Relaxed structures: P63cm YInO3(11-20) on F-43m SiGe(110)

1 cell of YInO3(11-20) on 6 of SiGe(110), with [1-100] along [001]; the film is strained by +1.8% and −4.3% in the plane and +1.5% along its normal. The learned potential PET-MAD placed the film on the substrate, for up to three pairs of terminations. DFT then relaxed up to 6 Å on each side of the interface, with the rest of the substrate held and the rest of the film rigid, and the same atoms of each slab alone.

The interface (72 Ge, 12 H, 36 In, 108 O, 72 Si and 36 Y atoms), relaxed in r2SCAN+rVV10:
336
Lattice="0 11.061 0 -11.7319 0 0 0 0 56" pbc="T T F"
H -9.77 3.64 6.541
H -5.859 3.64 6.541
H -1.949 3.64 6.541
H -9.77 9.171 6.541
H -5.859 9.171 6.541
H -1.949 9.171 6.541
H -11.718 0.519 6.571
H -7.808 0.519 6.571
H -3.897 0.519 6.571
H -11.718 6.05 6.571
H -7.808 6.05 6.571
H -3.897 6.05 6.571
Si -11.725 1.399 7.779
Si -7.814 1.399 7.779
Si -3.903 1.399 7.779
Ge -9.769 2.748 7.794
Ge -5.858 2.748 7.794
Ge -1.948 2.748 7.794
Si -11.725 6.929 7.779
Si -7.814 6.929 7.779
Si -3.903 6.929 7.779
Ge -9.769 8.278 7.794
Ge -5.858 8.278 7.794
Ge -1.948 8.278 7.794
Ge -11.725 0.002 9.714
Ge -7.814 0.002 9.714
Ge -3.903 0.002 9.714
Si -9.771 4.153 9.713
Si -5.86 4.153 9.713
Si -1.95 4.153 9.713
Ge -11.725 5.533 9.714
Ge -7.814 5.533 9.714
Ge -3.903 5.533 9.714
Si -9.771 9.684 9.713
Si -5.86 9.684 9.713
Si -1.95 9.684 9.713
Si -11.729 1.384 11.666
Si -7.819 1.384 11.666
Si -3.908 1.384 11.666
Ge -9.773 2.766 11.668
Ge -5.862 2.766 11.668
Ge -1.952 2.766 11.668
Si -11.729 6.914 11.666
Si -7.819 6.914 11.666
Si -3.908 6.914 11.666
Ge -9.773 8.297 11.668
Ge -5.862 8.297 11.668
Ge -1.952 8.297 11.668
Ge -7.821 0 13.622
Ge -3.911 0 13.622
Ge 0 0 13.622
Si -9.777 4.148 13.622
Si -5.866 4.148 13.622
Si -1.955 4.148 13.622
Ge -7.821 5.53 13.622
Ge -3.911 5.53 13.622
Ge 0 5.53 13.622
Si -9.777 9.678 13.622
Si -5.866 9.678 13.622
Si -1.955 9.678 13.622
Si -7.821 1.383 15.577
Si -3.911 1.383 15.577
Si 0 1.383 15.577
Ge -9.777 2.765 15.577
Ge -5.866 2.765 15.577
Ge -1.955 2.765 15.577
Si -7.821 6.913 15.577
Si -3.911 6.913 15.577
Si 0 6.913 15.577
Ge -9.777 8.296 15.577
Ge -5.866 8.296 15.577
Ge -1.955 8.296 15.577
Ge -7.821 0 17.533
Ge -3.911 0 17.533
Ge 0 0 17.533
Si -9.777 4.148 17.533
Si -5.866 4.148 17.533
Si -1.955 4.148 17.533
Ge -7.821 5.53 17.533
Ge -3.911 5.53 17.533
Ge 0 5.53 17.533
Si -9.777 9.678 17.533
Si -5.866 9.678 17.533
Si -1.955 9.678 17.533
Si -7.821 1.383 19.488
Si -3.911 1.383 19.488
Si 0 1.383 19.488
Ge -9.777 2.765 19.488
Ge -5.866 2.765 19.488
Ge -1.955 2.765 19.488
Si -7.821 6.913 19.488
Si -3.911 6.913 19.488
Si 0 6.913 19.488
Ge -9.777 8.296 19.488
Ge -5.866 8.296 19.488
Ge -1.955 8.296 19.488
Ge -7.821 0 21.443
Ge -3.911 0 21.443
Ge 0 0 21.443
Si -9.777 4.148 21.443
Si -5.866 4.148 21.443
Si -1.955 4.148 21.443
Ge -7.821 5.53 21.443
Ge -3.911 5.53 21.443
Ge 0 5.53 21.443
Si -9.777 9.678 21.443
Si -5.866 9.678 21.443
Si -1.955 9.678 21.443
Si -7.821 1.383 23.399
Si -3.911 1.383 23.399
Si 0 1.383 23.399
Ge -9.777 2.765 23.399
Ge -5.866 2.765 23.399
Ge -1.955 2.765 23.399
Si -7.821 6.913 23.399
Si -3.911 6.913 23.399
Si 0 6.913 23.399
Ge -9.777 8.296 23.399
Ge -5.866 8.296 23.399
Ge -1.955 8.296 23.399
Ge -7.823 0.02 25.336
Ge -7.82 5.465 25.296
Si -9.792 9.707 25.319
Si -1.965 9.712 25.342
Ge -3.913 0.031 25.383
Ge -0.013 0.036 25.391
Si -9.808 4.124 25.393
Si -5.829 4.133 25.376
Si -1.964 4.114 25.366
Ge -3.882 5.534 25.374
Ge -0.031 5.511 25.351
Si -5.855 9.688 25.358
Si -7.814 6.935 27.138
Si -7.828 1.459 27.25
Ge -9.813 8.251 27.198
Si -3.858 6.904 27.345
Si -0.053 6.931 27.262
Ge -5.826 8.254 27.288
Ge -1.953 8.366 27.342
Si -3.916 1.308 27.427
Si -0.005 1.339 27.427
Ge -1.969 2.728 27.381
Ge -9.818 2.792 27.424
Ge -5.834 2.763 27.362
Si -1.982 4.554 28.917
Ge -7.829 10.851 28.87
Si -1.926 10.097 29.018
Ge -7.842 5.559 29.075
Si -9.864 9.629 29.104
Si -5.678 4.212 29.271
Si -10.009 4.363 29.275
Si -5.819 9.577 29.261
Ge -0.09 5.898 29.432
Ge -3.903 5.806 29.522
Ge -3.97 0.128 29.581
Ge -11.622 0.171 29.581
O -9.678 8.696 30.445
O -6.052 8.664 30.648
O -5.732 3.471 30.796
O -9.984 3.825 30.894
In -7.872 7.44 30.936
In -7.824 3.919 31.248
In -7.71 0.525 31.255
O -5.942 0.146 32.105
O -7.233 5.548 32.326
O -2.356 9.275 32.345
Y -4.597 1.819 32.448
O -2.311 1.865 32.423
O -8.195 2.327 32.417
Y -10.481 1.747 32.527
Y -11.169 5.489 32.479
Y -4.992 5.53 32.509
Y -10.454 9.258 32.527
Y -4.699 9.4 32.478
O -1.616 5.523 32.633
O -8.95 10.88 32.709
O -8.518 7.969 32.791
O -11.599 0.02 33.227
O -4.119 7.319 33.233
In -1.911 0.016 33.321
O -4.059 3.85 33.32
In -1.985 7.47 33.304
O -11.562 3.489 33.396
In -1.948 3.63 33.405
O -11.594 7.526 33.357
O -3.939 0.055 33.701
O -9.892 5.519 34.238
In -7.891 9.342 34.299
O -5.775 2.071 34.4
In -7.833 5.732 34.382
O -5.838 9.126 34.373
In -7.807 1.897 34.493
O -9.866 1.77 34.639
O -5.774 5.594 34.646
O -9.927 9.372 34.711
O -1.589 0.04 35.518
O -7.483 0.055 35.536
O -2.271 3.729 35.516
O -8.114 3.807 35.506
Y -10.559 7.413 35.541
Y -4.751 7.446 35.542
O -2.287 7.428 35.457
Y -10.995 0.033 35.579
Y -5.142 0.053 35.557
Y -10.554 3.735 35.558
Y -4.742 3.732 35.564
O -8.134 7.446 35.565
O -11.673 5.57 36.399
O -4.015 1.752 36.526
O -4.019 9.405 36.513
In -1.973 1.888 36.585
In -1.972 5.581 36.587
In -1.97 9.262 36.591
O -11.679 2.038 36.676
O -11.676 9.096 36.681
O -4.011 5.593 36.756
O -9.877 0.062 37.479
In -7.837 0.05 37.649
O -5.809 3.567 37.555
In -7.836 3.731 37.645
O -5.813 7.57 37.56
O -9.878 3.893 37.733
O -9.877 7.285 37.736
In -7.839 7.419 37.651
O -5.811 0.041 37.831
Y -10.592 1.901 38.709
O -8.148 1.897 38.708
Y -4.726 1.9 38.711
O -2.283 1.897 38.712
Y -10.991 5.579 38.711
O -7.485 5.566 38.707
Y -5.126 5.578 38.71
O -1.618 5.567 38.713
Y -10.592 9.274 38.71
O -8.148 9.271 38.706
Y -4.726 9.273 38.709
O -2.284 9.27 38.714
O -11.678 0.04 39.588
O -4.011 3.894 39.687
O -4.012 7.285 39.684
In -1.972 0.05 39.772
In -1.97 3.731 39.776
In -1.973 7.419 39.769
O -4.011 0.062 39.94
O -11.676 3.566 39.866
O -11.679 7.568 39.86
O -5.813 2.039 40.744
O -9.877 5.593 40.663
O -5.809 9.098 40.74
In -7.839 1.888 40.836
In -7.837 5.58 40.834
In -7.836 9.262 40.829
O -9.877 1.754 40.92
O -9.878 9.424 40.917
O -5.811 5.572 41.016
Y -10.991 0.049 41.895
O -7.485 0.036 41.892
Y -5.126 0.048 41.894
O -1.618 0.036 41.897
Y -10.592 3.744 41.895
O -8.148 3.74 41.89
Y -4.726 3.743 41.894
O -2.284 3.74 41.899
Y -10.592 7.431 41.893
O -8.148 7.428 41.892
Y -4.726 7.43 41.895
O -2.283 7.428 41.896
O -11.678 5.571 42.773
O -4.012 1.754 42.868
O -4.011 9.424 42.871
In -1.973 1.888 42.953
O -11.679 2.038 43.045
In -1.972 5.581 42.956
O -11.676 9.096 43.05
In -1.97 9.262 42.96
O -4.011 5.593 43.124
O -9.877 0.062 43.848
O -5.809 3.567 43.924
O -5.813 7.57 43.928
In -7.837 0.05 44.018
In -7.836 3.731 44.014
In -7.839 7.419 44.02
O -9.878 3.893 44.102
O -9.877 7.285 44.105
O -5.811 0.041 44.2
Y -10.536 1.891 45.072
O -8.11 1.895 45.106
Y -4.782 1.897 45.078
O -2.325 1.894 45.059
Y -10.954 5.584 45.07
O -7.51 5.573 45.113
Y -5.177 5.576 45.073
O -1.582 5.58 45.063
Y -10.533 9.278 45.074
O -8.11 9.265 45.106
Y -4.785 9.252 45.079
O -2.328 9.26 45.062
O -11.704 0.05 45.934
In -2.01 0.048 46.046
O -4.001 3.91 46.036
O -4.002 7.242 46.039
In -1.948 3.73 46.052
In -1.949 7.427 46.056
O -11.655 3.547 46.207
O -11.655 7.619 46.208
O -4.056 0.045 46.291
O -9.965 5.581 47.035
O -5.76 2.113 47.151
O -5.76 9.042 47.152
O -9.896 1.679 47.278
In -7.82 1.891 47.324
In -7.885 5.579 47.327
In -7.82 9.269 47.325
O -9.895 9.482 47.281
O -5.807 5.577 47.416
Y -11.102 0.051 48.144
O -1.706 0.05 48.142
O -2.252 3.74 48.144
O -2.252 7.42 48.147
O -7.325 0.05 48.221
Y -5.077 0.048 48.227
Y -10.6 3.699 48.186
O -8.301 3.727 48.24
Y -4.631 3.773 48.179
O -8.299 7.43 48.239
Y -4.632 7.382 48.182
Y -10.6 7.463 48.185
In -1.996 1.899 49.202
O -11.639 5.58 49.209
In -1.896 5.58 49.206
In -1.997 9.263 49.203
O -3.996 1.8 49.308
O -0.004 2.005 49.338
O -0.005 9.156 49.338
O -3.996 9.358 49.31
O -3.894 5.579 49.456

The strained slab of P63cm YInO3(11-20) alone (36 In, 108 O and 36 Y atoms), relaxed in r2SCAN+rVV10:
180
Lattice="0 11.061 0 -11.7319 0 0 0 0 32" pbc="T T F"
O -9.769 0.028 6.863
O -5.872 3.6 6.984
O -9.866 3.807 7.02
O -9.866 7.309 7.019
O -5.872 7.517 6.983
In -7.768 0.027 7.099
O -5.779 0.028 7.119
In -7.865 3.709 7.103
In -7.866 7.408 7.103
Y -10.505 1.831 8.128
Y -4.742 1.908 8.119
O -2.445 1.879 8.068
Y -10.945 5.559 8.073
O -1.454 5.559 8.089
Y -4.742 9.21 8.117
O -2.445 9.238 8.065
Y -10.505 9.285 8.127
O -8.107 1.866 8.154
O -7.58 5.559 8.155
Y -5.234 5.559 8.163
O -8.108 9.25 8.154
O -11.674 0.027 8.891
In -2.019 0.027 8.976
In -1.959 3.717 8.98
O -4.034 3.933 9.03
O -4.034 7.185 9.03
In -1.958 7.402 8.98
O -11.631 3.485 9.16
O -11.629 7.631 9.159
O -4.1 0.028 9.28
O -9.935 5.556 10.015
O -5.784 2.064 10.105
O -5.785 9.058 10.103
In -7.813 1.875 10.248
In -7.813 9.241 10.249
O -9.868 1.692 10.266
In -7.885 5.558 10.252
O -9.868 9.424 10.267
O -5.844 5.558 10.368
Y -11.039 0.026 11.231
O -7.442 0.028 11.237
Y -5.079 0.028 11.241
O -1.649 0.023 11.188
Y -10.662 3.707 11.226
O -8.195 3.71 11.237
Y -4.676 3.726 11.231
O -2.241 3.717 11.196
Y -10.657 7.408 11.227
O -8.193 7.405 11.238
Y -4.679 7.397 11.23
O -2.24 7.404 11.192
O -11.674 5.56 12.127
O -4.013 1.737 12.217
O -4.014 9.379 12.218
In -1.975 1.869 12.281
In -1.974 5.562 12.284
In -1.973 9.243 12.287
O -11.681 2.019 12.372
O -11.678 9.077 12.377
O -4.013 5.574 12.452
O -9.879 0.043 13.175
In -7.84 0.031 13.346
O -5.811 3.548 13.252
In -7.838 3.712 13.341
In -7.841 7.4 13.347
O -5.816 7.551 13.256
O -9.88 3.874 13.429
O -9.879 7.266 13.432
O -5.813 0.022 13.527
Y -10.595 1.882 14.405
O -8.15 1.878 14.404
Y -4.728 1.881 14.407
O -2.285 1.878 14.408
O -7.487 5.548 14.403
O -1.62 5.548 14.409
Y -10.993 5.56 14.407
Y -5.128 5.559 14.406
Y -10.594 9.256 14.407
O -8.151 9.252 14.402
Y -4.728 9.254 14.405
O -2.286 9.252 14.411
O -11.68 0.021 15.284
O -4.013 3.875 15.383
O -4.014 7.266 15.38
In -1.974 0.032 15.468
In -1.973 3.712 15.472
In -1.975 7.4 15.465
O -4.013 0.043 15.636
O -11.678 3.547 15.562
O -11.681 7.549 15.557
O -5.816 2.02 16.44
O -9.879 5.574 16.36
O -5.811 9.079 16.436
In -7.841 1.869 16.532
In -7.84 5.561 16.53
In -7.838 9.243 16.525
O -9.879 1.735 16.616
O -9.88 9.405 16.613
O -5.813 5.553 16.712
Y -10.993 0.03 17.591
O -7.487 0.017 17.588
Y -5.128 0.029 17.591
O -1.62 0.017 17.593
Y -10.594 3.725 17.591
O -8.151 3.721 17.587
Y -4.728 3.724 17.59
O -2.286 3.721 17.595
Y -10.595 7.412 17.59
O -8.15 7.409 17.588
Y -4.728 7.412 17.591
O -2.285 7.409 17.593
O -11.68 5.552 18.469
O -4.014 1.736 18.565
In -1.975 1.869 18.649
O -4.013 9.405 18.568
O -11.681 2.019 18.741
In -1.974 5.562 18.652
O -11.678 9.077 18.746
In -1.973 9.243 18.656
O -4.013 5.574 18.821
O -9.879 0.043 19.544
O -5.811 3.548 19.62
O -5.816 7.551 19.625
In -7.84 0.031 19.714
In -7.838 3.712 19.71
In -7.841 7.4 19.716
O -9.88 3.874 19.798
O -9.879 7.266 19.801
O -5.813 0.022 19.896
Y -10.538 1.872 20.768
O -8.112 1.876 20.802
Y -4.785 1.879 20.774
O -2.327 1.875 20.755
Y -10.956 5.566 20.766
O -7.512 5.554 20.809
Y -5.179 5.557 20.77
O -1.584 5.561 20.759
O -8.112 9.246 20.802
Y -4.788 9.233 20.775
O -2.33 9.241 20.758
Y -10.535 9.259 20.771
O -11.706 0.031 21.63
In -2.012 0.029 21.742
In -1.951 3.711 21.748
O -4.003 3.891 21.733
O -4.004 7.223 21.735
In -1.951 7.408 21.752
O -11.657 3.528 21.903
O -11.657 7.6 21.904
O -4.058 0.026 21.987
O -9.968 5.562 22.731
O -5.762 2.095 22.847
O -5.762 9.023 22.849
O -9.898 1.661 22.974
In -7.822 1.872 23.02
In -7.887 5.56 23.023
In -7.822 9.25 23.021
O -9.898 9.463 22.977
O -5.81 5.558 23.113
Y -11.105 0.032 23.84
O -1.708 0.032 23.838
O -2.254 3.721 23.84
O -2.255 7.401 23.843
O -7.327 0.031 23.917
Y -5.08 0.029 23.923
Y -10.602 3.68 23.882
O -8.303 3.708 23.936
Y -4.633 3.754 23.875
Y -10.602 7.444 23.882
O -8.302 7.411 23.935
Y -4.635 7.363 23.878
In -1.999 1.88 24.898
O -11.642 5.561 24.905
In -1.898 5.561 24.902
In -2 9.244 24.899
O -3.998 1.781 25.004
O -0.006 1.986 25.034
O -0.007 9.137 25.034
O -3.998 9.339 25.006
O -3.896 5.56 25.152
